Relaxed surfaces of Mn2Ga5 (P4/mbm)

Miller indices refer to the conventional cell with roughly a = 8.9 Å, c = 2.7 Å. A slab's termination, or an adsorbate's site, needn't be the most stable one. Unless it was free, the lattice is the bulk crystal's, which may come from another functional.

A (201) slab (50 Ga and 20 Mn atoms, net moment 61.9 μB), relaxed in r2SCAN:
70
Lattice="8.7815 0 0 0 10.3051 0 0 0 25.3678" pbc="T T F"
Ga 0.504 3.63 7.119
Ga 3.887 8.783 7.119
Ga 7.011 2.509 7.648
Ga 6.161 7.661 7.648
Mn 5.907 0.04 7.759
Mn 7.265 5.192 7.759
Ga 4.514 2.388 7.896
Ga 8.658 7.541 7.896
Ga 1.87 1.693 8.269
Ga 2.521 6.845 8.269
Mn 2.714 4.163 8.39
Mn 1.677 9.315 8.39
Ga 8.292 0.536 8.779
Ga 4.88 5.689 8.779
Ga 3.832 0.091 9.37
Ga 0.559 5.243 9.37
Ga 6.995 3.931 10.031
Ga 6.177 9.084 10.031
Mn 5.958 1.448 10.136
Mn 7.214 6.601 10.136
Ga 4.405 3.557 10.346
Ga 8.767 8.71 10.346
Ga 1.781 3.082 10.635
Ga 2.61 8.234 10.635
Mn 1.59 0.451 10.729
Mn 2.801 5.603 10.729
Ga 8.242 1.939 11.272
Ga 4.93 7.092 11.272
Ga 3.841 1.367 11.746
Ga 0.55 6.52 11.746
Ga 6.197 0.242 12.411
Mn 5.972 2.89 12.375
Ga 6.976 5.394 12.411
Mn 7.2 8.043 12.375
Ga 4.391 4.938 12.684
Ga 0 10.091 12.684
Mn 1.581 1.834 12.993
Ga 1.806 4.482 12.957
Mn 2.81 6.987 12.993
Ga 2.585 9.635 12.957
Ga 8.231 3.357 13.622
Ga 4.941 8.51 13.622
Ga 3.851 2.785 14.096
Ga 0.539 7.938 14.096
Mn 5.981 4.273 14.639
Mn 7.192 9.426 14.639
Ga 6.172 1.643 14.733
Ga 7.001 6.795 14.733
Ga 0.014 1.167 15.022
Ga 4.377 6.32 15.022
Mn 1.567 3.276 15.232
Mn 2.823 8.429 15.232
Ga 2.604 0.793 15.336
Ga 1.786 5.945 15.336
Ga 8.223 4.634 15.998
Ga 4.95 9.786 15.998
Ga 3.901 4.188 16.589
Ga 0.489 9.341 16.589
Mn 7.104 0.562 16.978
Mn 6.068 5.714 16.978
Ga 6.261 3.031 17.098
Ga 6.912 8.184 17.098
Ga 0.123 2.336 17.472
Ga 4.268 7.488 17.472
Mn 1.516 4.684 17.609
Mn 2.874 9.837 17.609
Ga 2.62 2.216 17.72
Ga 1.77 7.368 17.72
Ga 4.895 1.094 18.249
Ga 8.278 6.247 18.249

A (211) slab (50 Ga and 20 Mn atoms, net moment 60.6 μB), relaxed in r2SCAN with the first 24 atoms held:
70
Lattice="9.1861 0 0 -1.5828 10.1828 0 0 0 25.3425" pbc="T T F"
Ga 3.16 9.759 10.649
Ga 4.683 4.782 10.843
Ga 6.953 6.214 10.81
Mn 4.515 7.414 10.873
Ga 1.964 7.526 11.534
Ga 1.682 1.608 11.637
Ga 5.625 9.659 11.586
Mn 8.317 1.72 12.299
Ga 8.149 4.353 12.329
Ga 5.88 2.921 12.361
Ga -1.097 9.558 12.522
Mn -0.474 6.996 12.613
Ga 1.427 5.22 12.697
Mn 3.328 3.443 12.781
Ga 3.952 0.881 12.872
Ga 6.161 7.519 13.033
Ga 3.892 6.087 13.066
Mn 3.724 8.719 13.096
Ga 6.416 0.781 13.809
Ga 1.172 8.831 13.757
Ga 0.891 2.913 13.86
Mn 7.526 3.025 14.521
Ga 5.088 4.225 14.584
Ga 7.358 5.658 14.551
Ga 6.957 7.362 7.006
Ga 4.399 8.239 7.537
Ga 7.585 0.336 7.718
Ga 0.455 1.889 7.771
Mn -0.714 9.319 7.904
Ga 3.187 3.061 8.011
Ga 0.357 6.898 7.952
Ga 1.975 8.858 7.951
Mn 1.021 4.383 8.182
Mn 5.012 0.817 8.295
Ga 7.704 4.98 8.369
Ga 5.631 3.41 8.551
Mn 5.373 6.031 8.663
Ga 2.769 6.268 9.068
Ga 2.463 0.691 9.219
Ga 6.344 8.464 9.378
Ga 6.763 1.589 10.065
Ga -0.262 3.074 10.073
Mn -0.003 0.412 10.173
Ga -0.283 8.261 10.266
Ga 2.23 3.945 10.438
Mn 0.279 5.695 10.445
Mn 4.142 2.153 10.609
Ga 8.896 0.716 14.824
Mn -1.269 8.3 14.783
Mn 2.553 4.729 14.924
Ga 0.632 6.508 14.957
Ga 3.099 2.139 15.148
Mn 2.91 10.038 15.211
Ga 3.15 7.371 15.345
Ga 5.336 8.839 15.312
Ga 0.394 9.858 16.083
Ga 5.597 2.117 16.249
Ga 0.201 4.179 16.304
Mn 6.767 4.399 16.736
Ga 4.346 5.433 16.943
Ga 6.429 7.023 16.89
Ga 8.048 1.999 17.113
Mn 7.118 9.596 17.126
Mn 1.863 6.043 17.22
Ga 2.643 3.503 17.434
Ga -0.298 7.415 17.354
Mn 3.646 1.028 17.483
Ga 2.357 8.577 17.6
Ga 4.534 10.046 17.583
Ga 1.161 1.382 18.071

A (320) slab (50 Ga and 20 Mn atoms, net moment 61.5 μB), relaxed in r2SCAN with the first 24 atoms held:
70
Lattice="2.6963 0 0 0 31.6622 0 0 0 26.2059" pbc="T T F"
Ga 1.348 23.159 11.048
Mn 0 16.797 11.23
Ga 1.348 28.625 11.332
Ga 1.348 10.421 11.409
Mn 0 8.088 11.759
Ga 1.348 20.702 12.011
Mn 0 1.655 12.263
Ga 1.348 30.983 12.613
Ga 1.348 12.779 12.69
Mn 0 24.607 12.792
Ga 1.348 18.246 12.974
Ga 1.348 6.343 13.208
Ga 1.348 15.577 13.25
Ga 1.348 26.791 13.229
Ga 1.348 3.674 13.483
Mn 0 28.975 13.666
Ga 1.348 9.141 13.768
Ga 1.348 22.599 13.845
Mn 0 20.265 14.195
Ga 1.348 1.218 14.447
Mn 0 13.832 14.699
Ga 1.348 11.499 15.048
Ga 1.348 24.957 15.126
Mn 0 5.123 15.228
Ga 1.348 27.66 6.725
Mn 0 8.905 7.383
Ga 1.348 6.553 7.588
Ga 1.348 20.013 7.676
Ga 1.348 2.496 7.861
Mn 0 0.245 8.097
Ga 1.348 13.725 8.108
Ga 1.348 25.401 8.132
Ga 1.348 11.009 8.398
Ga 1.348 22.887 8.353
Ga 1.348 29.704 8.547
Ga 1.348 16.54 8.634
Mn 0 4.573 8.778
Mn 0 27.506 9.293
Ga 1.348 8.492 9.585
Mn 0 21.151 9.796
Ga 1.348 18.812 10.12
Ga 1.348 0.563 10.292
Mn 0 12.411 10.348
Ga 1.348 6.048 10.543
Ga 1.348 14.658 10.595
Ga 1.348 3.308 10.721
Ga 1.348 25.771 10.778
Ga 1.348 30.417 15.42
Ga 1.348 18.636 15.745
Ga 1.348 27.808 15.69
Ga 1.348 7.271 15.86
Ga 1.348 15.888 15.913
Mn 0 9.516 16.108
Ga 1.348 21.389 16.174
Ga 1.348 3.091 16.373
Mn 0 0.732 16.664
Ga 1.348 13.443 16.872
Mn 0 26.059 17.154
Mn 0 17.37 17.682
Ga 1.348 5.405 17.817
Ga 1.348 23.963 17.968
Ga 1.348 10.927 18.051
Ga 1.348 30.557 18.095
Ga 1.348 8.213 18.349
Mn 0 21.734 18.368
Ga 1.348 27.993 18.396
Ga 1.348 19.468 18.586
Ga 1.348 1.724 18.803
Ga 1.348 15.383 18.865
Mn 0 13.029 19.073

A (210) slab (30 Ga and 12 Mn atoms, net moment 37 μB), relaxed in r2SCAN with the first 16 atoms held:
42
Lattice="2.6963 0 0 0 19.6361 0 0 0 27.0216" pbc="T T F"
Ga 1.348 0 11.376
Ga 1.348 7.946 11.685
Ga 1.348 14.396 11.969
Ga 1.348 17.079 12.027
Mn 0 3.778 12.635
Ga 1.348 10.127 13.248
Mn 0 12.486 13.191
Ga 1.348 5.891 13.34
Ga 1.348 1.655 13.431
Mn 0 18.932 13.489
Mn 0 8.003 14.044
Ga 1.348 14.338 14.652
Ga 1.348 17.021 14.71
Ga 1.348 3.836 14.994
Ga 1.348 11.782 15.303
Ga 1.348 0.091 15.612
Ga 1.348 0.089 6.99
Ga 1.348 2.805 8.036
Ga 1.348 9.357 8.909
Mn 0 11.61 8.887
Ga 1.348 13.877 8.973
Mn 0 0.679 9.24
Ga 1.348 17.887 9.183
Mn 0 7.212 9.583
Mn 0 15.803 10.141
Ga 1.348 5.162 10.564
Ga 1.348 2.559 10.704
Ga 1.348 11.688 11.098
Ga 1.348 6.559 15.896
Ga 1.348 9.201 15.966
Mn 0 15.594 16.562
Mn 0 4.692 17.174
Ga 1.348 2.373 17.27
Mn 0 11.027 17.446
Ga 1.348 13.463 17.494
Ga 1.348 17.577 17.668
Mn 0 0.17 17.83
Ga 1.348 6.512 18.601
Ga 1.348 9.055 18.669
Ga 1.348 3.9 19.51
Ga 1.348 11.669 19.718
Ga 1.348 1.209 19.817

A (310) slab (40 Ga and 16 Mn atoms, net moment 49.6 μB), relaxed in r2SCAN with the first 23 atoms held:
56
Lattice="2.6963 0 0 0 27.7696 0 0 0 25.0362" pbc="T T F"
Mn 0 5.946 10.561
Ga 1.348 8.29 10.838
Ga 1.348 1.235 11.063
Ga 1.348 21.11 11.193
Ga 1.348 12.496 11.346
Ga 1.348 26.381 11.346
Ga 1.348 3.882 11.5
Ga 1.348 23.758 11.629
Ga 1.348 16.703 11.855
Mn 0 19.046 12.131
Mn 0 14.488 12.342
Ga 1.348 10.228 12.694
Ga 1.348 6.434 12.776
Mn 0 2.174 13.127
Mn 0 25.385 13.338
Ga 1.348 27.729 13.615
Ga 1.348 20.673 13.84
Ga 1.348 12.779 13.97
Ga 1.348 4.165 14.123
Ga 1.348 18.05 14.123
Ga 1.348 23.321 14.277
Ga 1.348 15.427 14.406
Ga 1.348 8.372 14.632
Ga 1.348 23.525 6.978
Ga 1.348 26.564 6.988
Ga 1.348 16.515 7.447
Mn 0 18.747 7.739
Mn 0 14.308 7.895
Ga 1.348 20.98 8.026
Ga 1.348 9.464 8.279
Ga 1.348 1.704 8.363
Ga 1.348 6.88 8.406
Ga 1.348 12.129 8.574
Ga 1.348 4.222 8.863
Ga 1.348 24.993 9.132
Mn 0 27.396 9.279
Mn 0 22.691 9.577
Ga 1.348 18.537 9.943
Ga 1.348 14.864 10.046
Mn 0 10.51 10.367
Mn 0 10.722 14.974
Mn 0 6.15 15.11
Ga 1.348 1.802 15.426
Ga 1.348 25.876 15.523
Mn 0 21.636 15.916
Mn 0 17.046 16.137
Ga 1.348 12.495 16.601
Ga 1.348 19.378 16.557
Ga 1.348 4.523 16.899
Ga 1.348 9.795 17.096
Ga 1.348 15.002 17.134
Ga 1.348 7.202 17.193
Ga 1.348 23.412 17.324
Mn 0 2.343 17.581
Mn 0 25.651 17.729
Ga 1.348 0.125 17.999

A (100) slab (40 Ga and 16 Mn atoms, net moment 47.1 μB), relaxed in r2SCAN:
56
Lattice="2.6963 0 0 0 17.563 0 0 0 31.843" pbc="T T F"
Ga 1.348 12.894 6.945
Ga 1.348 6.99 7.402
Ga 1.348 15.504 7.568
Ga 1.348 0.406 8.588
Ga 1.348 9.328 8.674
Mn 0 11.572 8.804
Mn 0 2.652 8.879
Ga 1.348 4.9 9.159
Ga 1.348 13.721 9.594
Mn 0 7.115 9.889
Mn 0 15.972 9.96
Ga 1.348 11.369 11.028
Ga 1.348 2.742 11.109
Ga 1.348 0.107 11.382
Ga 1.348 8.772 11.397
Ga 1.348 6.04 11.951
Ga 1.348 14.961 12.043
Mn 0 10.293 13.112
Mn 0 1.532 13.153
Ga 1.348 12.59 13.341
Ga 1.348 3.815 13.427
Ga 1.348 8.173 14.01
Ga 1.348 16.993 14.037
Mn 0 5.953 14.312
Mn 0 14.738 14.303
Ga 1.348 1.788 15.415
Ga 1.348 10.549 15.38
Ga 1.348 13.155 15.887
Ga 1.348 4.408 15.956
Ga 1.348 15.775 16.428
Ga 1.348 7.014 16.463
Mn 0 2.825 17.54
Mn 0 11.61 17.531
Ga 1.348 0.57 17.806
Ga 1.348 9.39 17.833
Ga 1.348 13.748 18.416
Ga 1.348 4.973 18.503
Mn 0 7.27 18.731
Mn 0 16.031 18.69
Ga 1.348 2.602 19.8
Ga 1.348 11.523 19.892
Ga 1.348 8.791 20.446
Ga 1.348 17.456 20.461
Ga 1.348 14.821 20.734
Ga 1.348 6.194 20.815
Mn 0 1.591 21.883
Mn 0 10.448 21.954
Ga 1.348 3.843 22.25
Ga 1.348 12.663 22.684
Mn 0 5.991 23.039
Mn 0 14.911 22.964
Ga 1.348 8.235 23.169
Ga 1.348 17.157 23.255
Ga 1.348 2.059 24.275
Ga 1.348 10.573 24.441
Ga 1.348 4.669 24.898

A (410) slab (50 Ga and 20 Mn atoms, net moment 62.5 μB), relaxed in r2SCAN with the first 23 atoms held:
70
Lattice="2.6963 0 0 0 36.2071 0 0 0 24.4218" pbc="T T F"
Ga 1.348 6.389 10.335
Ga 1.348 3.752 10.416
Ga 1.348 26.388 10.439
Mn 0 30.662 10.416
Ga 1.348 16.078 10.57
Mn 0 35.223 10.555
Ga 1.348 11.633 10.892
Ga 1.348 20.233 11.4
Ga 1.348 28.834 11.907
Mn 0 5.244 12.244
Ga 1.348 24.388 12.229
Ga 1.348 0.507 12.384
Mn 0 9.804 12.384
Ga 1.348 14.079 12.36
Mn 0 22.143 12.545
Ga 1.348 31.44 12.546
Ga 1.348 34.077 12.465
Ga 1.348 17.868 12.569
Ga 1.348 7.559 12.7
Mn 0 26.704 12.685
Ga 1.348 3.114 13.022
Ga 1.348 11.714 13.529
Ga 1.348 20.314 14.037
Ga 1.348 1.183 6.88
Ga 1.348 9.672 7.531
Ga 1.348 5.294 7.766
Ga 1.348 24.553 7.82
Ga 1.348 31.507 7.848
Ga 1.348 14.843 8.001
Ga 1.348 17.437 8.114
Mn 0 22.318 8.089
Ga 1.348 34.985 8.142
Mn 0 3.026 8.279
Ga 1.348 12.119 8.293
Mn 0 26.759 8.256
Mn 0 7.563 8.404
Ga 1.348 20.093 8.617
Ga 1.348 28.946 8.817
Ga 1.348 1.107 9.656
Mn 0 13.76 10.048
Ga 1.348 32.973 10.031
Ga 1.348 9.075 10.22
Mn 0 18.331 10.266
Ga 1.348 22.69 10.282
Ga 1.348 28.289 14.431
Mn 0 32.866 14.423
Mn 0 1.386 14.487
Ga 1.348 5.581 14.459
Ga 1.348 15.925 14.496
Ga 1.348 9.257 14.647
Mn 0 13.643 14.66
Ga 1.348 22.905 14.698
Ga 1.348 25.644 14.653
Ga 1.348 35.284 14.8
Mn 0 18.21 14.906
Ga 1.348 30.972 15.732
Ga 1.348 3.017 16.111
Ga 1.348 11.881 16.323
Mn 0 24.392 16.522
Mn 0 5.209 16.644
Ga 1.348 19.851 16.639
Mn 0 28.848 16.591
Mn 0 9.655 16.833
Ga 1.348 14.51 16.872
Ga 1.348 33.655 16.862
Ga 1.348 0.425 17.047
Ga 1.348 17.136 17.005
Ga 1.348 7.414 17.096
Ga 1.348 26.615 17.236
Ga 1.348 22.296 17.387

A (211) slab (50 Ga and 20 Mn atoms, net moment 60.3 μB), relaxed in r2SCAN with the first 24 atoms held:
70
Lattice="9.1861 0 0 -1.5828 10.1828 0 0 0 24.7331" pbc="T T F"
Ga 2.755 6.221 10.821
Ga 2.474 0.303 10.925
Ga 6.416 8.354 10.873
Mn 9.109 0.415 11.586
Ga 6.671 1.616 11.648
Ga -0.246 3.048 11.616
Ga -0.305 8.253 11.809
Mn 0.318 5.691 11.9
Ga 2.219 3.915 11.984
Mn 4.12 2.138 12.069
Ga 3.16 9.759 12.159
Ga 6.953 6.214 12.32
Ga 4.683 4.782 12.353
Mn 4.515 7.414 12.383
Ga 1.964 7.526 13.044
Ga 1.682 1.608 13.147
Ga 5.625 9.659 13.096
Mn 8.317 1.72 13.809
Ga 8.149 4.353 13.839
Ga 5.88 2.921 13.871
Ga -1.097 9.558 14.032
Mn -0.474 6.996 14.123
Ga 1.427 5.22 14.207
Mn 3.328 3.443 14.291
Ga 6.703 9.336 7.042
Ga 1.336 0.537 7.095
Ga 1.06 5.667 7.174
Mn -0.041 8.051 7.153
Ga 3.933 1.637 7.347
Mn 1.805 3.106 7.438
Ga 4.625 7.168 7.575
Mn 4.156 9.746 7.594
Ga 8.511 3.709 7.743
Ga 6.403 2.126 7.776
Mn 6.081 4.773 7.935
Ga 3.443 4.961 8.364
Ga 7.117 7.115 8.479
Ga 1.708 9.368 8.553
Ga 0.504 1.765 9.326
Ga 7.507 0.312 9.379
Ga 0.54 6.973 9.496
Mn -0.83 9.277 9.472
Ga 3.03 2.631 9.708
Mn 1.097 4.397 9.758
Mn 4.911 0.823 9.919
Ga 3.933 8.414 9.872
Ga 7.763 4.981 10.022
Ga 5.494 3.443 10.098
Mn 5.297 6.097 10.189
Ga 3.922 0.913 14.445
Mn 3.669 8.74 14.502
Ga 3.905 6.081 14.619
Ga 6.105 7.545 14.616
Ga 6.451 0.696 15.294
Ga 1.173 8.74 15.311
Ga 0.963 2.762 15.42
Mn 7.455 3.096 15.986
Ga 5.13 4.212 16.239
Ga 7.315 5.707 16.161
Mn 7.846 8.386 16.392
Mn 2.565 4.806 16.545
Ga 8.61 0.864 16.72
Ga 0.635 6.614 16.707
Ga 3.284 2.304 16.838
Ga 3.175 7.363 16.822
Mn 2.841 10.045 16.824
Ga 5.294 8.818 16.954
Ga 1.815 0.232 17.125
Ga 0.087 4.22 17.357
Ga 5.899 1.87 17.604

A (410) slab (50 Ga and 20 Mn atoms, net moment 63.3 μB), relaxed in r2SCAN with the first 27 atoms held:
70
Lattice="2.6963 0 0 0 36.2071 0 0 0 25.3696" pbc="T T F"
Ga 1.348 1.146 11.062
Mn 0 13.763 11.4
Ga 1.348 32.908 11.385
Ga 1.348 9.027 11.539
Mn 0 18.324 11.539
Ga 1.348 22.598 11.515
Ga 1.348 6.389 11.62
Ga 1.348 3.752 11.701
Ga 1.348 26.388 11.725
Mn 0 30.662 11.701
Mn 0 35.223 11.84
Ga 1.348 16.078 11.855
Ga 1.348 11.633 12.177
Ga 1.348 20.233 12.685
Ga 1.348 28.834 13.192
Mn 0 5.244 13.529
Ga 1.348 24.388 13.515
Ga 1.348 14.079 13.645
Ga 1.348 0.507 13.669
Mn 0 9.804 13.669
Ga 1.348 34.077 13.75
Mn 0 22.143 13.831
Ga 1.348 31.44 13.831
Ga 1.348 17.868 13.854
Ga 1.348 7.559 13.985
Mn 0 26.704 13.97
Ga 1.348 3.114 14.307
Ga 1.348 26.041 6.971
Ga 1.348 33.095 6.97
Mn 0 30.846 7.234
Ga 1.348 7.4 7.326
Mn 0 35.302 7.441
Ga 1.348 28.589 7.638
Ga 1.348 1.29 8.016
Ga 1.348 9.731 8.922
Ga 1.348 5.195 9.127
Ga 1.348 24.518 9.229
Ga 1.348 14.864 9.318
Mn 0 22.276 9.315
Ga 1.348 17.446 9.379
Mn 0 26.803 9.443
Ga 1.348 31.286 9.406
Mn 0 2.927 9.571
Ga 1.348 12.189 9.571
Ga 1.348 34.89 9.619
Mn 0 7.556 9.687
Ga 1.348 20.066 9.854
Ga 1.348 28.82 10.406
Ga 1.348 11.647 14.95
Ga 1.348 20.342 15.5
Ga 1.348 5.583 15.747
Mn 0 32.913 15.687
Mn 0 1.344 15.807
Ga 1.348 15.889 15.753
Ga 1.348 28.272 15.801
Mn 0 13.619 15.936
Ga 1.348 9.175 15.967
Ga 1.348 22.996 15.988
Mn 0 18.164 16.06
Ga 1.348 25.591 16.057
Ga 1.348 35.276 16.243
Ga 1.348 30.733 16.451
Ga 1.348 3.004 17.359
Ga 1.348 11.977 17.731
Mn 0 5.216 17.933
Ga 1.348 33.06 18.045
Mn 0 9.721 18.128
Ga 1.348 14.626 18.146
Ga 1.348 17.301 18.156
Ga 1.348 7.447 18.382

A (320) slab (50 Ga and 20 Mn atoms, net moment 62 μB), relaxed in r2SCAN with the first 28 atoms held:
70
Lattice="2.6963 0 0 0 31.6622 0 0 0 27.4445" pbc="T T F"
Ga 1.348 11.499 11.416
Ga 1.348 24.957 11.493
Mn 0 5.123 11.595
Ga 1.348 30.424 11.777
Ga 1.348 7.307 12.032
Ga 1.348 18.521 12.011
Ga 1.348 27.754 12.053
Ga 1.348 15.852 12.286
Mn 0 9.49 12.469
Ga 1.348 3.115 12.648
Ga 1.348 21.318 12.571
Mn 0 0.781 12.998
Ga 1.348 13.396 13.25
Mn 0 26.01 13.502
Ga 1.348 5.473 13.929
Ga 1.348 23.676 13.851
Mn 0 17.301 14.031
Ga 1.348 10.939 14.213
Ga 1.348 30.699 14.447
Ga 1.348 8.27 14.488
Ga 1.348 19.484 14.467
Ga 1.348 28.03 14.722
Mn 0 21.668 14.904
Ga 1.348 1.834 15.006
Ga 1.348 15.292 15.084
Mn 0 12.959 15.433
Ga 1.348 25.573 15.685
Mn 0 6.526 15.937
Ga 1.348 25.813 6.959
Ga 1.348 23.113 7.415
Ga 1.348 28.624 7.416
Ga 1.348 20.571 8.109
Mn 0 1.649 8.646
Ga 1.348 31.008 8.714
Ga 1.348 12.673 8.953
Mn 0 24.586 9.235
Ga 1.348 18.123 9.357
Ga 1.348 26.84 9.413
Ga 1.348 6.461 9.483
Ga 1.348 3.742 9.631
Ga 1.348 15.583 9.573
Ga 1.348 9.165 9.995
Mn 0 29.011 10.039
Ga 1.348 22.482 10.119
Mn 0 20.197 10.471
Ga 1.348 1.21 10.828
Mn 0 13.848 11.035
Ga 1.348 4.239 16.337
Ga 1.348 17.543 16.346
Mn 0 29.465 16.458
Ga 1.348 23.106 16.882
Ga 1.348 11.34 16.989
Ga 1.348 8.591 17.144
Ga 1.348 20.504 17.065
Ga 1.348 31.642 17.091
Mn 0 2.225 17.336
Ga 1.348 14.089 17.418
Ga 1.348 27.462 17.762
Mn 0 25.173 17.882
Ga 1.348 6.177 18.129
Mn 0 18.606 18.298
Mn 0 10.063 18.912
Ga 1.348 29.838 19.051
Ga 1.348 3.65 19.277
Ga 1.348 16.609 19.31
Ga 1.348 0.94 19.58
Mn 0 14.381 19.622
Ga 1.348 12.128 19.848
Ga 1.348 8.094 20.119
Mn 0 5.74 20.329

A (111) slab (50 Ga and 20 Mn atoms, net moment 58.7 μB), relaxed in r2SCAN:
70
Lattice="9.1861 0 0 0.7914 9.152 0 0 0 26.6461" pbc="T T F"
Mn 2.479 1.145 7.2
Ga 2.026 7.987 7.314
Ga 3.978 5.741 7.449
Ga 9.147 1.139 7.83
Ga 6.143 4.461 7.755
Ga 8.697 3.817 8.087
Mn 1.457 5.573 8.06
Ga 4.498 8.264 8.244
Mn 6.874 2.08 8.696
Ga 1.995 3.127 8.778
Ga 8.214 6.334 8.754
Ga 4.345 1.653 9.001
Ga 7.032 8.728 9.079
Mn 5.735 6.437 9.587
Mn 1.877 0.581 9.75
Ga 1.317 7.398 9.899
Ga 3.253 5.246 9.988
Ga 8.5 0.596 10.317
Ga 5.511 3.849 10.263
Mn 0.703 4.872 10.569
Ga 8.004 3.142 10.78
Ga 3.794 7.687 10.825
Mn 6.09 1.377 11.21
Ga 1.286 2.416 11.39
Ga 7.49 5.666 11.355
Ga 3.567 1.001 11.646
Ga 6.281 8.031 11.678
Mn 4.928 5.697 12.114
Mn 1.895 8.98 12.141
Ga 2.465 4.54 12.481
Ga 9.725 6.65 12.456
Ga 4.743 3.132 12.743
Ga 8.507 9.023 12.771
Mn 9.106 4.134 12.993
Ga 7.208 2.398 13.323
Ga 3.01 6.974 13.323
Mn 5.31 0.662 13.653
Ga 0.486 1.664 13.903
Ga 6.699 4.925 13.875
Ga 2.764 0.256 14.165
Ga 5.482 7.298 14.19
Mn 4.125 4.968 14.505
Mn 1.092 8.252 14.532
Ga 1.662 3.796 15
Ga 8.926 5.918 14.968
Ga 3.943 2.38 15.256
Ga 7.716 8.283 15.291
Mn 8.325 3.42 15.436
Ga 2.227 6.261 15.821
Ga 6.411 1.655 15.866
Mn 5.318 9.076 16.077
Ga 5.915 4.201 16.329
Ga 8.904 0.948 16.384
Ga 4.704 6.55 16.747
Ga 2.767 8.703 16.659
Mn 3.352 4.216 16.896
Mn 9.471 7.512 17.06
Ga 0.884 3.143 17.645
Ga 8.174 5.22 17.567
Ga 3.234 1.669 17.868
Mn 7.541 2.717 17.95
Ga 6.993 7.614 17.892
Ga 1.523 5.685 18.402
Ga 5.718 0.979 18.559
Mn 4.564 8.375 18.586
Ga 5.268 3.658 18.816
Ga 8.272 0.335 18.891
Ga 2.043 8.207 19.197
Ga 3.994 5.962 19.332
Mn 2.75 3.651 19.446

A (101) slab (40 Ga and 16 Mn atoms, net moment 49.8 μB), relaxed in r2SCAN:
56
Lattice="8.7815 0 0 0 9.1861 0 0 0 24.3655" pbc="T T F"
Mn 2.626 2.586 7.181
Ga 3.873 7.277 7.2
Ga 4.386 0.83 7.383
Ga 5.939 5.762 7.467
Ga 8.344 6.332 7.651
Ga 2.137 5 7.777
Ga 4.853 3.55 8.085
Mn 6.097 8.297 8.189
Ga 0.382 2.857 8.282
Mn 1.716 7.339 8.551
Ga 6.705 1.665 8.683
Ga 1.98 0.746 8.909
Mn 7.224 4.197 9.309
Ga 8.396 8.734 9.271
Ga 3.935 8.206 9.731
Mn 2.86 3.14 9.844
Ga 6.249 6.65 10.117
Ga 0.078 6.188 10.276
Ga 2.705 5.737 10.382
Ga 4.983 4.428 10.712
Mn 6.117 0.015 10.758
Ga 0.592 3.702 10.937
Mn 1.688 8.106 11.093
Ga 7.053 2.448 11.309
Ga 4.487 1.959 11.488
Ga 1.893 1.478 11.601
Ga 8.364 0.237 12.005
Mn 7.264 4.999 11.987
Mn 2.873 3.947 12.379
Ga 3.974 8.709 12.36
Ga 6.283 7.468 12.765
Ga 0.096 6.987 12.878
Ga 2.662 6.498 13.057
Mn 6.078 0.84 13.273
Ga 4.983 5.244 13.428
Mn 1.726 8.931 13.607
Ga 0.592 4.517 13.653
Ga 7.096 3.209 13.983
Ga 4.469 2.758 14.089
Ga 1.858 2.296 14.249
Mn 7.251 5.806 14.522
Ga 8.326 0.74 14.634
Ga 4.005 0.211 15.094
Mn 2.834 4.748 15.057
Ga 6.371 8.2 15.457
Ga 2.314 7.281 15.683
Mn 6.107 1.607 15.815
Ga 4.773 6.089 16.083
Mn 1.706 0.649 16.176
Ga 0.463 5.395 16.281
Ga 6.528 3.946 16.588
Ga 3.953 2.614 16.715
Ga 1.548 3.184 16.898
Ga 8.777 8.116 16.982
Ga 8.264 1.669 17.166
Mn 7.017 6.36 17.185
